Relaxed structures from a DFT study of an O vacancy near the interface of SiO2 on 4H-SiC(11-20)

They can include metastable forms and reference structures, such as a clean host or a free molecule. Learned potentials proposed many of the starting structures, and made any amorphous part.

A periodic cell (C80H4O56Si106, charge +2), relaxed in r2SCAN:
246
Lattice="10.6618 0 0 0 10.0772 0 0.455 0.5969 26.1351" pbc="T T T"
C 8.115 2.118 0.519
Si 2.81 0.167 0.605
C 2.829 2.086 0.576
C 6.42 9.524 0.605
Si 8.13 0.219 0.707
Si 1.022 2.635 0.745
Si 4.572 5.197 0.71
C 4.551 7.084 0.658
C 10.045 7.22 0.738
Si 6.344 7.623 0.652
C 1.082 9.518 0.742
Si 6.338 2.727 0.753
C 0.933 4.532 0.769
C 6.337 4.598 0.801
Si 9.919 5.349 0.771
Si 1.167 7.662 0.89
Si 9.023 2.728 2.127
Si 0.124 0.173 2.225
Si 5.452 0.156 2.153
Si 3.699 2.672 2.171
C 3.685 4.556 2.238
C 7.269 7.109 2.218
Si 3.722 7.716 2.243
Si 9.044 7.769 2.23
C 3.673 9.62 2.187
C 9.016 9.658 2.228
C 5.465 2.042 2.25
C 0.123 2.055 2.25
C 9.027 4.619 2.263
Si 1.909 5.163 2.275
Si 7.246 5.223 2.292
C 1.984 7.036 2.373
Si 2.807 0.17 3.743
C 2.797 2.06 3.735
C 8.135 2.086 3.717
C 6.357 9.615 3.719
Si 8.128 0.195 3.756
Si 1.016 2.68 3.782
Si 6.352 2.683 3.772
C 1.017 4.56 3.814
C 6.349 4.572 3.808
Si 4.576 5.201 3.774
Si 9.909 5.212 3.797
C 4.611 7.099 3.773
C 9.917 7.113 3.781
Si 1.038 7.718 3.825
Si 6.38 7.73 3.761
C 1.031 9.608 3.759
Si 0.136 0.167 5.307
Si 5.466 0.165 5.282
C 0.13 2.056 5.321
C 5.465 2.056 5.312
Si 3.687 2.683 5.283
Si 9.019 2.692 5.284
C 3.689 4.571 5.317
C 9.019 4.577 5.33
Si 1.915 5.202 5.332
Si 7.243 5.207 5.327
C 1.925 7.096 5.35
C 7.255 7.102 5.309
Si 3.703 7.721 5.307
Si 9.026 7.73 5.316
C 3.692 9.61 5.29
C 9.017 9.621 5.297
Si 2.802 0.163 6.834
Si 8.13 0.168 6.84
C 2.797 2.057 6.83
C 8.129 2.06 6.836
Si 6.353 2.684 6.845
Si 4.581 5.204 6.849
C 4.588 7.096 6.843
Si 6.363 7.723 6.844
C 1.024 9.611 6.848
C 6.356 9.61 6.829
Si 1.022 2.684 6.854
C 1.025 4.57 6.872
C 6.355 4.571 6.866
Si 9.913 5.207 6.857
C 9.917 7.101 6.855
Si 1.032 7.723 6.87
C 5.46 2.055 8.39
C 10.79 2.058 8.403
Si 3.683 2.682 8.366
Si 9.018 2.687 8.377
C 3.693 4.568 8.392
C 9.024 4.572 8.396
Si 1.918 5.204 8.401
Si 7.25 5.206 8.392
C 1.923 7.098 8.403
C 7.254 7.097 8.384
Si 3.699 7.718 8.377
Si 9.029 7.723 8.391
C 3.689 9.606 8.375
C 9.019 9.611 8.381
Si 5.464 10.238 8.374
Si 10.793 10.243 8.39
C 2.787 2.05 9.9
C 8.122 2.056 9.926
Si 1.014 2.687 9.942
Si 6.35 2.685 9.922
C 1.031 4.57 9.947
C 6.362 4.568 9.94
Si 4.587 5.2 9.924
Si 9.92 5.205 9.925
C 4.595 7.09 9.905
C 9.925 7.097 9.928
Si 1.035 7.722 9.935
Si 6.37 7.718 9.92
C 1.017 9.615 9.933
C 6.352 9.607 9.917
Si 2.794 10.234 9.913
Si 8.127 10.238 9.92
Si 3.666 2.678 11.42
Si 3.706 7.704 11.432
C 5.442 2.053 11.475
C 10.773 2.072 11.516
Si 9.004 2.688 11.458
C 3.698 4.556 11.467
C 9.037 4.571 11.466
Si 1.93 5.206 11.481
Si 7.264 5.201 11.467
C 1.931 7.097 11.468
C 7.285 7.093 11.456
Si 9.056 7.725 11.47
C 3.683 9.594 11.455
C 9.012 9.613 11.458
Si 5.448 10.235 11.451
Si 10.785 10.25 11.478
C 2.736 2.026 12.91
C 4.654 7.03 12.909
C 8.08 2.031 13.009
Si 6.335 2.686 12.995
C 6.378 4.557 13.035
Si 4.601 5.152 13.009
Si 9.95 5.227 12.988
C 9.951 7.109 13.023
Si 1.074 7.736 13.02
Si 6.395 7.719 12.973
C 1.001 9.613 13.016
C 6.317 9.611 12.983
Si 2.766 10.226 12.979
Si 8.097 10.212 12.997
Si 1.011 2.725 13.062
C 1.084 4.617 13.061
Si 3.544 2.603 14.427
Si 3.867 7.663 14.409
Si 8.974 2.727 14.458
C 9.038 4.604 14.498
Si 7.289 5.289 14.528
C 2.083 7.212 14.539
C 7.253 7.151 14.546
C 3.715 9.533 14.483
C 8.99 9.549 14.486
Si 10.707 10.204 14.529
C 5.354 2.008 14.585
C 10.725 2.024 14.596
C 3.731 4.486 14.6
Si 1.993 5.324 14.615
Si 9.023 7.689 14.562
Si 5.485 10.19 14.568
H 8.505 9.938 15.389
H 2.892 2.066 15.639
O 5.545 2.658 15.818
O 0.968 5.054 15.842
O 4.74 7.257 15.752
O 3.068 9.509 15.781
O 6.197 9.464 15.843
O 6.427 4.976 15.888
Si 10.019 5.298 15.949
O 9.703 6.909 15.882
O 0.573 9.455 15.881
O 8.454 2.319 15.969
O 0.339 2.421 15.989
Si 4.983 4.256 16.005
Si 6.271 7.82 16.026
Si 1.805 8.409 15.984
Si 9.683 2.772 16.966
O 9.608 4.392 17.238
O 4.322 4.411 17.439
O 1.765 7.597 17.356
O 6.803 7.544 17.523
O 9.676 1.992 18.337
Si 4.589 4.059 18.999
Si 1.695 7.847 18.96
Si 6.987 8.258 18.994
O 8.431 8.998 19.021
O 0.421 8.793 19.229
O 5.708 9.249 19.19
O 4.124 2.54 19.277
O 6.165 4.173 19.298
O 3.111 8.533 19.287
O 1.552 6.467 19.792
Si 9.389 2.07 19.931
O 3.818 5.163 19.867
Si 9.723 9.182 19.998
Si 4.298 9.357 20.016
O 7.864 2.447 20.235
O 7.045 7.21 20.211
Si 3.466 1.467 20.307
O 1.855 1.754 20.276
O 9.741 0.625 20.508
Si 6.937 3.691 20.641
O 10.341 3.137 20.655
Si 2.547 5.614 20.756
O 7.756 4.937 21.234
Si 1.142 2.837 21.264
O 1.858 4.284 21.331
O 9.663 8.338 21.366
O 4.549 8.667 21.465
Si 7.138 6.38 21.597
O 5.881 3.275 21.773
O 3.774 1.811 21.864
O 3.047 6.543 21.986
O 5.64 6.335 22.206
Si 4.394 7.35 22.387
Si 5.069 2.246 22.694
O 1.064 2.242 22.783
O 8.082 6.978 22.773
Si 8.979 8.317 22.821
O 5.944 0.938 22.988
O 8.008 9.56 23.144
Si 7.225 0.656 23.92
O 8.121 2.009 23.939
O 4.382 7.858 23.92
O 10.069 3.764 24.022
O 10.144 8.261 23.958
O 4.606 2.936 24.067
Si 0.883 3.11 24.129
O 2.243 4.008 24.321
O 7.605 4.547 24.424
Si 8.676 3.304 24.728
Si 3.652 3.679 25.11
Si 3.955 8.345 25.376
Si 10.301 8.961 25.394
O 6.49 10.474 25.382
O 4.304 5.113 25.537
Si 7.77 5.792 25.481
O 7.457 7.419 25.465
O 0.969 9.954 25.538
O 3.872 9.986 25.476
O 9.162 10.107 25.53
O 0.771 2.446 25.617
H 6.028 2.865 25.733
O 9.38 5.644 25.671
O 2.465 7.743 25.713
H 1.91 5.526 26.031

A periodic cell (C80H4O56Si106), relaxed in r2SCAN:
246
Lattice="10.6618 0 0 0 10.0772 0 0.455 0.5969 26.1351" pbc="T T T"
C 8.123 2.112 0.521
Si 2.812 0.153 0.615
C 2.836 2.076 0.58
C 6.429 9.518 0.615
Si 8.132 0.208 0.712
Si 4.582 5.19 0.722
C 4.561 7.077 0.66
C 10.054 7.215 0.736
Si 6.352 7.622 0.66
C 1.091 9.51 0.75
Si 1.03 2.629 0.758
Si 6.346 2.72 0.764
C 0.943 4.525 0.772
C 6.347 4.593 0.808
Si 9.931 5.346 0.78
Si 1.177 7.666 0.891
Si 9.032 2.725 2.135
Si 5.456 0.147 2.159
Si 0.134 0.168 2.22
Si 3.708 2.665 2.181
C 3.694 4.549 2.239
C 7.276 7.104 2.22
Si 3.726 7.71 2.249
Si 9.052 7.766 2.231
C 3.682 9.614 2.191
C 9.023 9.653 2.227
C 5.473 2.035 2.253
C 0.13 2.051 2.254
C 9.036 4.616 2.265
Si 1.92 5.158 2.284
Si 7.257 5.22 2.303
C 1.989 7.029 2.371
Si 2.808 0.163 3.744
C 2.803 2.055 3.735
C 8.142 2.083 3.717
C 6.364 9.611 3.722
Si 8.135 0.19 3.756
Si 1.021 2.675 3.789
Si 6.359 2.677 3.779
C 1.024 4.557 3.814
C 6.357 4.568 3.809
Si 4.585 5.195 3.781
Si 9.918 5.208 3.804
C 4.618 7.095 3.774
C 9.921 7.11 3.782
Si 1.042 7.714 3.823
Si 6.386 7.727 3.763
C 1.035 9.604 3.761
Si 0.139 0.162 5.306
Si 5.47 0.161 5.282
C 0.135 2.053 5.321
C 5.47 2.054 5.311
Si 3.691 2.677 5.289
Si 9.024 2.687 5.289
C 3.694 4.568 5.316
C 9.025 4.574 5.329
Si 1.919 5.197 5.337
Si 7.249 5.202 5.334
C 1.927 7.093 5.348
C 7.259 7.099 5.31
Si 3.705 7.718 5.308
Si 9.03 7.728 5.316
C 3.695 9.607 5.289
C 9.02 9.619 5.298
Si 2.804 0.161 6.834
Si 8.133 0.166 6.839
C 2.801 2.055 6.83
C 8.132 2.06 6.835
C 4.59 7.094 6.842
Si 6.364 7.721 6.844
C 1.025 9.609 6.848
C 6.357 9.609 6.829
Si 1.023 2.679 6.86
Si 6.354 2.68 6.852
C 1.028 4.568 6.871
C 6.359 4.569 6.866
Si 4.584 5.199 6.854
Si 9.915 5.203 6.862
C 9.918 7.099 6.855
Si 1.033 7.72 6.869
C 5.463 2.055 8.389
C 10.792 2.058 8.403
Si 3.685 2.677 8.373
Si 9.017 2.682 8.384
C 3.694 4.566 8.391
C 9.025 4.571 8.394
Si 1.918 5.199 8.406
Si 7.249 5.201 8.399
C 1.922 7.095 8.401
C 7.253 7.096 8.383
Si 3.698 7.716 8.376
Si 9.028 7.722 8.39
C 3.688 9.605 8.374
C 9.018 9.611 8.38
Si 5.465 10.237 8.374
Si 10.794 10.241 8.39
C 2.789 2.049 9.901
C 8.122 2.057 9.923
Si 6.346 2.678 9.935
C 1.03 4.568 9.947
C 6.362 4.568 9.939
Si 4.586 5.195 9.93
Si 9.917 5.2 9.928
C 4.592 7.088 9.902
C 9.922 7.096 9.927
Si 1.033 7.721 9.935
Si 6.367 7.718 9.919
C 1.014 9.613 9.933
C 6.348 9.608 9.915
Si 2.793 10.233 9.913
Si 8.125 10.238 9.919
Si 1.015 2.681 9.95
Si 3.668 2.671 11.434
Si 3.703 7.703 11.43
C 5.445 2.057 11.475
C 10.773 2.071 11.512
Si 9.004 2.682 11.464
C 3.695 4.553 11.466
C 9.034 4.57 11.463
Si 1.928 5.2 11.485
Si 7.257 5.198 11.474
C 1.926 7.094 11.466
C 7.279 7.094 11.453
Si 9.049 7.725 11.468
C 3.678 9.593 11.451
C 9.007 9.612 11.457
Si 5.444 10.241 11.451
Si 10.781 10.248 11.477
C 2.731 2.025 12.91
C 4.648 7.024 12.902
C 8.084 2.037 12.995
Si 6.331 2.678 13.03
C 6.377 4.563 13.033
Si 4.595 5.147 13.012
Si 9.944 5.221 12.984
C 9.944 7.104 13.019
Si 1.066 7.733 13.018
Si 6.382 7.728 12.967
C 0.994 9.609 13.014
C 6.307 9.616 12.982
Si 2.759 10.223 12.982
Si 8.085 10.216 12.991
Si 1.014 2.715 13.066
C 1.077 4.612 13.059
Si 3.564 2.58 14.432
Si 8.97 2.72 14.447
Si 3.846 7.672 14.391
C 5.353 2.025 14.54
C 9.027 4.601 14.494
Si 7.273 5.293 14.524
C 2.069 7.196 14.535
C 7.246 7.158 14.536
C 3.715 9.515 14.463
C 8.984 9.548 14.479
Si 10.696 10.202 14.524
C 10.717 2.023 14.592
C 3.721 4.483 14.598
Si 1.988 5.315 14.612
Si 9.011 7.692 14.551
Si 5.44 10.215 14.558
H 8.489 9.932 15.379
H 2.879 2.063 15.632
O 4.728 7.263 15.739
O 5.503 2.667 15.849
O 0.955 5.046 15.84
O 3.054 9.491 15.788
O 6.177 9.481 15.83
O 6.414 5.006 15.89
Si 10.008 5.295 15.935
O 9.689 6.907 15.878
O 0.557 9.442 15.877
O 8.444 2.319 15.966
O 0.334 2.415 16.001
Si 4.986 4.242 15.994
Si 6.252 7.837 15.998
Si 1.798 8.4 15.963
Si 9.675 2.775 16.95
O 9.597 4.395 17.235
O 4.328 4.454 17.438
O 1.75 7.596 17.351
O 6.79 7.57 17.508
O 9.66 2.006 18.336
Si 1.69 7.853 18.944
Si 4.59 4.079 18.98
Si 6.981 8.27 18.972
O 8.426 9.011 19.023
O 0.42 8.801 19.233
O 5.706 9.263 19.197
O 4.123 2.558 19.275
O 6.163 4.181 19.307
O 3.105 8.539 19.289
O 1.551 6.477 19.791
Si 9.386 2.082 19.925
O 3.82 5.171 19.873
Si 9.72 9.193 19.995
Si 4.29 9.368 20.01
O 7.042 7.217 20.192
Si 3.47 1.482 20.299
O 1.858 1.77 20.278
O 7.863 2.456 20.25
O 9.741 0.637 20.505
Si 6.933 3.701 20.646
O 10.341 3.145 20.657
Si 2.547 5.625 20.752
O 7.754 4.952 21.23
Si 1.141 2.849 21.268
O 1.853 4.299 21.331
O 9.664 8.352 21.366
O 4.538 8.683 21.464
Si 7.135 6.396 21.582
O 5.885 3.288 21.786
O 3.787 1.815 21.857
O 3.043 6.556 21.984
O 5.636 6.351 22.188
Si 4.39 7.365 22.387
Si 5.075 2.249 22.7
O 1.071 2.25 22.783
O 8.076 6.994 22.756
Si 8.979 8.329 22.823
O 5.954 0.945 22.988
O 8.009 9.572 23.135
Si 7.231 0.661 23.934
O 8.127 2.016 23.938
O 4.387 7.861 23.919
O 10.077 3.759 24.025
O 10.141 8.263 23.957
O 4.603 2.933 24.068
Si 0.891 3.11 24.14
O 2.254 4.005 24.322
O 7.618 4.549 24.427
Si 8.683 3.302 24.745
Si 3.658 3.671 25.127
Si 3.964 8.339 25.386
Si 10.312 8.966 25.399
O 6.492 10.471 25.382
O 4.316 5.106 25.541
Si 7.78 5.786 25.497
O 7.464 7.412 25.467
O 0.976 9.944 25.522
O 3.881 9.98 25.479
O 9.157 10.1 25.525
O 0.781 2.444 25.621
H 6.035 2.872 25.739
O 9.392 5.637 25.675
O 2.477 7.733 25.712
H 1.923 5.522 26.037

A periodic cell (C80H4O56Si106, charge +1, net moment 1 μB), relaxed in r2SCAN:
246
Lattice="10.6618 0 0 0 10.0772 0 0.455 0.5969 26.1351" pbc="T T T"
C 8.117 2.125 0.521
Si 2.807 0.167 0.613
C 2.831 2.09 0.58
C 6.423 9.531 0.614
Si 8.127 0.222 0.71
Si 4.576 5.203 0.72
C 4.554 7.09 0.662
C 10.048 7.228 0.738
Si 6.346 7.634 0.658
C 1.086 9.523 0.75
Si 1.025 2.642 0.756
Si 6.341 2.733 0.762
C 0.937 4.538 0.772
C 6.341 4.605 0.808
Si 9.924 5.359 0.778
Si 1.171 7.678 0.891
Si 9.026 2.738 2.131
Si 0.128 0.181 2.22
Si 5.451 0.161 2.157
Si 3.702 2.679 2.178
C 3.688 4.562 2.241
C 7.27 7.117 2.221
Si 3.721 7.724 2.248
Si 9.046 7.779 2.23
C 3.676 9.627 2.192
C 9.017 9.666 2.228
C 5.467 2.048 2.254
C 0.125 2.064 2.255
C 9.03 4.629 2.265
Si 1.914 5.171 2.281
Si 7.251 5.233 2.3
C 1.983 7.043 2.374
Si 2.803 0.177 3.743
C 2.797 2.068 3.737
C 8.136 2.096 3.719
C 6.358 9.624 3.723
Si 8.129 0.203 3.755
Si 1.015 2.688 3.786
Si 6.354 2.691 3.777
C 1.018 4.57 3.816
C 6.35 4.581 3.811
Si 4.578 5.208 3.778
Si 9.911 5.222 3.801
C 4.612 7.108 3.776
C 9.916 7.123 3.784
Si 1.036 7.728 3.822
Si 6.379 7.74 3.762
C 1.029 9.617 3.762
Si 0.134 0.176 5.304
Si 5.465 0.174 5.28
C 0.129 2.066 5.323
C 5.464 2.067 5.313
Si 3.686 2.691 5.286
Si 9.018 2.701 5.286
C 3.688 4.581 5.318
C 9.019 4.587 5.332
Si 1.913 5.211 5.334
Si 7.243 5.216 5.33
C 7.253 7.112 5.312
Si 3.7 7.731 5.306
Si 9.024 7.741 5.314
C 3.689 9.62 5.291
C 9.014 9.632 5.3
C 1.922 7.106 5.35
Si 2.798 0.174 6.831
Si 8.127 0.179 6.837
C 2.794 2.068 6.832
C 8.126 2.072 6.838
Si 6.35 2.694 6.848
C 4.584 7.107 6.845
Si 6.359 7.734 6.842
C 6.352 9.621 6.832
Si 1.018 2.693 6.856
C 1.022 4.581 6.873
C 6.353 4.582 6.868
Si 4.578 5.213 6.851
Si 9.91 5.217 6.859
C 9.913 7.112 6.857
Si 1.028 7.734 6.868
C 1.02 9.622 6.851
C 5.456 2.067 8.392
C 10.785 2.071 8.405
Si 3.678 2.692 8.368
Si 9.012 2.696 8.38
C 3.688 4.579 8.393
C 9.019 4.583 8.398
Si 1.913 5.214 8.402
Si 7.245 5.215 8.394
C 1.917 7.109 8.404
C 7.249 7.108 8.386
Si 3.693 7.73 8.375
Si 9.024 7.735 8.389
C 3.684 9.618 8.377
C 9.013 9.623 8.383
Si 5.459 10.249 8.372
Si 10.789 10.254 8.388
C 2.781 2.062 9.902
C 8.116 2.069 9.928
Si 1.007 2.697 9.944
Si 6.343 2.694 9.924
C 1.025 4.582 9.949
C 6.356 4.58 9.942
Si 4.58 5.21 9.924
Si 9.913 5.215 9.925
C 4.588 7.102 9.906
C 9.919 7.109 9.93
Si 1.029 7.734 9.934
Si 6.364 7.73 9.918
C 1.01 9.627 9.935
C 6.346 9.619 9.919
Si 2.788 10.246 9.911
Si 8.122 10.25 9.918
Si 3.659 2.688 11.422
Si 3.699 7.716 11.43
Si 5.441 10.248 11.45
C 5.435 2.066 11.476
C 10.766 2.084 11.517
Si 8.997 2.698 11.46
C 3.691 4.568 11.468
C 9.03 4.582 11.468
Si 1.922 5.217 11.482
Si 7.256 5.211 11.467
C 1.923 7.109 11.469
C 7.277 7.104 11.457
Si 9.048 7.737 11.469
C 3.675 9.607 11.456
C 9.005 9.625 11.46
Si 10.779 10.261 11.477
C 2.728 2.04 12.91
C 4.646 7.042 12.908
C 8.07 2.044 13.009
Si 6.327 2.697 12.997
C 6.37 4.569 13.037
Si 4.592 5.165 13.007
Si 9.941 5.237 12.987
C 9.943 7.119 13.024
Si 1.065 7.75 13.019
Si 6.386 7.732 12.971
C 0.993 9.625 13.017
C 6.309 9.623 12.984
Si 2.757 10.239 12.979
Si 8.089 10.223 12.995
Si 1.003 2.735 13.064
C 1.075 4.629 13.062
Si 3.535 2.615 14.425
Si 3.856 7.68 14.404
Si 8.967 2.735 14.457
C 9.028 4.614 14.498
Si 7.279 5.3 14.526
C 2.074 7.223 14.539
C 7.245 7.162 14.545
C 3.709 9.544 14.48
C 8.983 9.559 14.485
Si 10.696 10.217 14.527
C 5.347 2.023 14.581
C 10.716 2.037 14.593
C 3.721 4.499 14.601
Si 1.981 5.337 14.613
Si 9.013 7.702 14.558
Si 5.472 10.203 14.564
H 8.495 9.947 15.387
H 2.886 2.08 15.638
O 5.529 2.669 15.822
O 0.957 5.069 15.843
O 4.731 7.27 15.75
O 3.059 9.518 15.784
O 6.186 9.479 15.842
O 6.418 4.988 15.89
Si 10.008 5.309 15.945
O 9.691 6.921 15.883
O 0.563 9.467 15.881
O 8.445 2.332 15.972
O 0.333 2.435 15.993
Si 4.972 4.27 16
Si 6.261 7.834 16.019
Si 1.797 8.421 15.978
Si 9.678 2.785 16.962
O 9.599 4.405 17.239
O 4.316 4.425 17.439
O 1.755 7.612 17.356
O 6.793 7.562 17.52
O 9.673 2.008 18.338
Si 4.584 4.074 18.996
Si 1.69 7.863 18.957
Si 6.982 8.272 18.989
O 8.427 9.011 19.022
O 0.418 8.81 19.233
O 5.704 9.265 19.194
O 4.12 2.554 19.281
O 6.159 4.187 19.299
O 3.107 8.549 19.287
O 1.55 6.484 19.792
Si 9.386 2.086 19.93
O 3.812 5.178 19.866
Si 9.718 9.196 20.001
Si 4.293 9.372 20.018
O 7.86 2.464 20.231
O 7.039 7.221 20.204
Si 3.464 1.482 20.312
O 1.853 1.77 20.281
O 9.734 0.64 20.508
Si 6.931 3.705 20.642
O 10.338 3.15 20.658
Si 2.543 5.63 20.756
O 7.751 4.953 21.231
Si 1.138 2.852 21.272
O 1.852 4.3 21.328
O 9.662 8.354 21.368
O 4.542 8.68 21.465
Si 7.134 6.396 21.594
O 5.876 3.288 21.771
O 3.777 1.822 21.867
O 3.043 6.558 21.986
O 5.634 6.349 22.198
Si 4.39 7.365 22.393
Si 5.072 2.257 22.701
O 1.065 2.256 22.787
O 8.078 6.995 22.765
Si 8.977 8.334 22.827
O 5.951 0.953 22.989
O 8.006 9.577 23.137
Si 7.228 0.669 23.932
O 8.122 2.024 23.938
O 4.383 7.869 23.922
O 10.072 3.771 24.024
O 10.14 8.272 23.959
O 4.607 2.95 24.067
Si 0.886 3.119 24.14
O 2.249 4.014 24.321
O 7.611 4.559 24.427
Si 8.679 3.313 24.741
Si 3.654 3.685 25.123
Si 3.958 8.352 25.386
Si 10.307 8.977 25.398
O 6.488 10.482 25.383
O 4.309 5.12 25.541
Si 7.774 5.799 25.494
O 7.458 7.425 25.468
O 0.971 9.958 25.527
O 3.876 9.993 25.48
O 9.153 10.112 25.526
O 0.774 2.455 25.623
H 6.029 2.879 25.74
O 9.385 5.649 25.675
O 2.47 7.746 25.714
H 1.916 5.534 26.036

A periodic cell (C80H4O56Si106), relaxed in HSE06:
246
Lattice="10.6618 0 0 0 10.0772 0 0.455 0.5969 26.1351" pbc="T T T"
C 8.121 2.117 0.546
Si 2.805 0.152 0.633
C 2.835 2.077 0.595
C 6.424 9.522 0.626
Si 8.127 0.21 0.734
Si 4.58 5.192 0.744
C 4.556 7.079 0.672
Si 6.349 7.622 0.678
Si 1.031 2.634 0.773
Si 6.345 2.725 0.784
C 0.942 4.529 0.792
C 6.344 4.596 0.836
Si 9.93 5.349 0.806
C 10.051 7.218 0.753
C 1.081 9.513 0.759
Si 1.174 7.67 0.91
Si 5.454 0.148 2.17
Si 0.132 0.17 2.233
Si 3.705 2.666 2.194
Si 9.029 2.728 2.152
C 7.276 7.107 2.236
Si 9.051 7.77 2.246
C 3.678 9.616 2.204
C 9.021 9.656 2.244
C 5.469 2.035 2.267
C 0.127 2.054 2.267
C 3.691 4.551 2.257
C 9.034 4.619 2.285
Si 1.918 5.16 2.301
Si 7.257 5.224 2.324
Si 3.724 7.713 2.26
C 1.989 7.031 2.387
C 2.798 2.058 3.745
C 8.138 2.086 3.729
C 6.361 9.615 3.732
Si 2.805 0.166 3.754
Si 8.131 0.194 3.768
Si 1.018 2.678 3.799
Si 6.356 2.68 3.79
C 1.022 4.559 3.827
C 6.354 4.571 3.824
Si 4.583 5.198 3.793
Si 9.917 5.212 3.818
C 4.617 7.098 3.783
C 9.921 7.113 3.793
Si 1.04 7.718 3.834
Si 6.384 7.731 3.775
C 1.032 9.608 3.77
Si 0.136 0.166 5.311
Si 5.467 0.165 5.287
C 0.131 2.057 5.327
C 5.466 2.058 5.318
Si 3.688 2.681 5.295
Si 9.02 2.691 5.297
C 3.691 4.572 5.324
C 9.022 4.579 5.339
Si 1.918 5.201 5.346
Si 7.247 5.207 5.344
C 7.258 7.102 5.317
Si 3.703 7.722 5.313
Si 9.028 7.732 5.323
C 3.692 9.611 5.295
C 9.017 9.623 5.305
C 1.927 7.096 5.355
Si 2.8 0.166 6.835
Si 8.129 0.171 6.842
C 2.796 2.06 6.832
C 8.127 2.065 6.838
C 4.589 7.098 6.844
Si 6.362 7.726 6.847
C 6.354 9.614 6.831
Si 1.019 2.684 6.863
Si 6.351 2.685 6.855
C 1.025 4.572 6.875
C 6.356 4.574 6.871
Si 4.582 5.204 6.858
Si 9.913 5.208 6.867
C 9.918 7.104 6.858
Si 1.031 7.725 6.873
C 1.022 9.614 6.851
C 5.458 2.061 8.389
C 10.787 2.063 8.402
Si 3.681 2.683 8.371
Si 9.013 2.688 8.383
C 3.691 4.572 8.391
C 9.022 4.576 8.394
Si 1.917 5.205 8.406
Si 7.247 5.207 8.399
C 1.921 7.101 8.401
C 7.252 7.101 8.383
Si 3.696 7.722 8.375
Si 9.026 7.728 8.389
C 3.685 9.611 8.372
C 9.015 9.616 8.379
Si 5.46 10.243 8.372
Si 10.79 10.247 8.388
C 2.784 2.056 9.895
C 8.117 2.063 9.919
Si 1.011 2.687 9.946
Si 6.342 2.685 9.93
C 1.027 4.574 9.942
C 6.359 4.574 9.935
Si 4.584 5.202 9.925
Si 9.915 5.207 9.924
C 4.592 7.095 9.897
C 9.922 7.102 9.922
Si 1.031 7.728 9.931
Si 6.366 7.725 9.915
C 1.011 9.62 9.927
C 6.345 9.614 9.909
Si 2.789 10.24 9.908
Si 8.121 10.245 9.913
Si 3.663 2.678 11.424
C 7.279 7.102 11.445
Si 3.701 7.71 11.421
C 3.675 9.601 11.441
C 9.004 9.62 11.447
Si 5.44 10.249 11.44
C 5.44 2.064 11.466
C 10.767 2.078 11.504
Si 8.999 2.689 11.456
C 3.692 4.56 11.458
C 9.031 4.577 11.455
Si 1.925 5.208 11.476
Si 7.255 5.206 11.466
C 1.926 7.102 11.458
Si 9.048 7.733 11.459
Si 10.777 10.257 11.466
C 2.723 2.033 12.896
C 4.648 7.032 12.889
C 8.079 2.045 12.984
Si 6.326 2.686 13.016
C 1.074 4.621 13.047
C 6.374 4.571 13.02
Si 4.593 5.156 13.001
Si 9.942 5.231 12.97
C 9.944 7.112 13.005
Si 1.065 7.742 13.007
Si 6.38 7.737 12.955
C 0.991 9.618 12.999
C 6.303 9.625 12.968
Si 2.756 10.232 12.968
Si 8.081 10.225 12.976
Si 1.008 2.722 13.054
Si 3.563 2.592 14.412
Si 8.97 2.73 14.432
Si 3.847 7.687 14.374
C 5.349 2.039 14.524
C 9.024 4.612 14.477
Si 7.269 5.306 14.508
C 2.07 7.208 14.521
C 7.244 7.17 14.524
Si 9.009 7.701 14.532
C 3.706 9.529 14.453
C 8.98 9.557 14.461
Si 5.432 10.227 14.537
Si 10.691 10.213 14.503
C 10.716 2.036 14.582
C 3.719 4.493 14.582
Si 1.987 5.327 14.593
H 8.486 9.941 15.36
H 2.885 2.079 15.618
O 4.728 7.284 15.72
O 5.504 2.677 15.814
O 0.953 5.065 15.819
O 3.05 9.505 15.758
O 6.175 9.497 15.805
O 6.407 5.019 15.87
Si 10.009 5.311 15.91
O 9.685 6.918 15.856
Si 1.797 8.417 15.945
O 0.556 9.453 15.852
O 8.453 2.335 15.953
O 0.332 2.435 15.968
Si 4.985 4.246 15.975
Si 6.248 7.858 15.982
Si 9.684 2.799 16.928
O 9.603 4.415 17.211
O 1.75 7.633 17.342
O 4.335 4.445 17.422
O 6.778 7.605 17.495
O 9.682 2.045 18.319
Si 1.675 7.881 18.934
Si 4.577 4.086 18.97
Si 6.964 8.29 18.965
O 8.406 9.03 19.03
O 0.394 8.809 19.223
O 5.685 9.273 19.202
O 4.119 2.567 19.269
O 6.141 4.202 19.319
O 3.078 8.58 19.291
O 3.79 5.175 19.846
O 1.545 6.505 19.778
Si 9.391 2.115 19.903
Si 9.705 9.218 19.991
Si 4.272 9.39 20.014
O 7.872 2.502 20.218
O 7.028 7.231 20.175
Si 3.472 1.506 20.308
O 1.865 1.801 20.3
O 9.731 0.666 20.475
Si 6.932 3.726 20.644
O 10.342 3.163 20.655
Si 2.535 5.648 20.736
O 7.74 4.984 21.226
Si 1.138 2.88 21.276
O 1.835 4.334 21.331
O 9.665 8.406 21.378
O 4.509 8.711 21.47
Si 7.126 6.429 21.573
O 5.912 3.293 21.799
O 3.809 1.838 21.859
O 3.042 6.572 21.966
O 5.631 6.395 22.185
Si 4.375 7.39 22.388
Si 5.088 2.269 22.714
O 8.072 7.03 22.737
O 1.071 2.29 22.793
Si 8.978 8.359 22.831
O 5.96 0.968 23.025
O 8.008 9.594 23.163
O 4.356 7.871 23.924
Si 7.236 0.679 23.967
O 8.133 2.027 23.977
O 10.133 8.279 23.971
O 4.601 2.955 24.075
O 10.076 3.769 24.058
Si 0.893 3.129 24.16
O 2.253 4.019 24.351
O 7.621 4.554 24.462
Si 8.688 3.313 24.782
Si 3.659 3.678 25.146
Si 3.954 8.342 25.399
Si 10.306 8.97 25.417
O 6.499 10.482 25.412
Si 7.78 5.786 25.532
O 7.461 7.406 25.493
O 3.876 9.979 25.501
O 0.787 2.452 25.634
O 4.318 5.107 25.567
O 0.968 9.948 25.553
O 9.152 10.101 25.551
O 9.389 5.634 25.707
O 2.469 7.738 25.732
H 6.033 2.886 25.754
H 1.92 5.527 26.057
